Relaxed structures: Fm-3m YN(100) on Fm-3m CdO(100)

1 cell of YN(100) on 1 of CdO(100), with [01-1] along [011]; the film is strained by −3.7% and −3.7% in the plane and +1.7% along its normal. The learned potential PET-MAD placed the film on the substrate, for up to three pairs of terminations. DFT then relaxed up to 6 Å on each side of the interface, with the rest of the substrate held and the rest of the film rigid, and the same atoms of each slab alone.

The interface (10 Cd, 10 N, 10 O and 10 Y atoms), relaxed in r2SCAN+rVV10:
40
Lattice="3.3274 0 0 0 3.3274 0 0 0 60.48" pbc="T T F"
Cd 1.665 1.662 7.34
O 0 3.326 7.332
O 1.66 1.662 9.676
Cd 3.325 3.325 9.664
O 0 0 12.004
Cd 1.664 1.664 12.004
Cd 0 0 14.357
O 1.664 1.664 14.357
O 0 0 16.71
Cd 1.664 1.664 16.71
Cd 0 0 19.062
O 1.664 1.664 19.062
O 0 0 21.415
Cd 1.664 1.664 21.415
Cd 0 0 23.768
O 1.664 1.664 23.768
O 0.002 0.001 26.124
Cd 1.666 1.665 26.094
Cd 0.004 0.002 28.446
O 1.667 1.666 28.43
Y 1.669 1.666 30.77
N 0.005 0.003 30.87
Y 0.005 0.003 33.285
N 1.669 1.666 33.291
N 0.005 0.003 35.776
Y 1.669 1.666 35.776
Y 0.005 0.003 38.261
N 1.669 1.666 38.261
N 0.005 0.003 40.746
Y 1.669 1.666 40.746
Y 0.005 0.003 43.231
N 1.669 1.666 43.231
N 0.005 0.003 45.716
Y 1.669 1.666 45.716
Y 0.005 0.003 48.201
N 1.669 1.666 48.201
N 0.003 0.003 50.705
Y 1.67 1.665 50.694
Y 0.005 0.001 53.138
N 1.667 1.664 53.074

The strained slab of Fm-3m YN(100) alone (10 N and 10 Y atoms), relaxed in r2SCAN+rVV10:
20
Lattice="3.3274 0 0 0 3.3274 0 0 0 35.84" pbc="T T F"
N 0.01 0.006 6.834
Y 1.676 1.668 6.77
Y 0.013 0.005 9.215
N 1.674 1.67 9.198
N 0.012 0.006 11.708
Y 1.676 1.67 11.708
Y 0.012 0.006 14.193
N 1.676 1.67 14.193
N 0.012 0.006 16.678
Y 1.676 1.67 16.678
Y 0.012 0.006 19.164
N 1.676 1.67 19.164
N 0.012 0.006 21.649
Y 1.676 1.67 21.649
Y 0.012 0.006 24.134
N 1.676 1.67 24.134
N 0.009 0.007 26.638
Y 1.677 1.669 26.627
N 1.673 1.668 29.007
Y 0.012 0.004 29.07
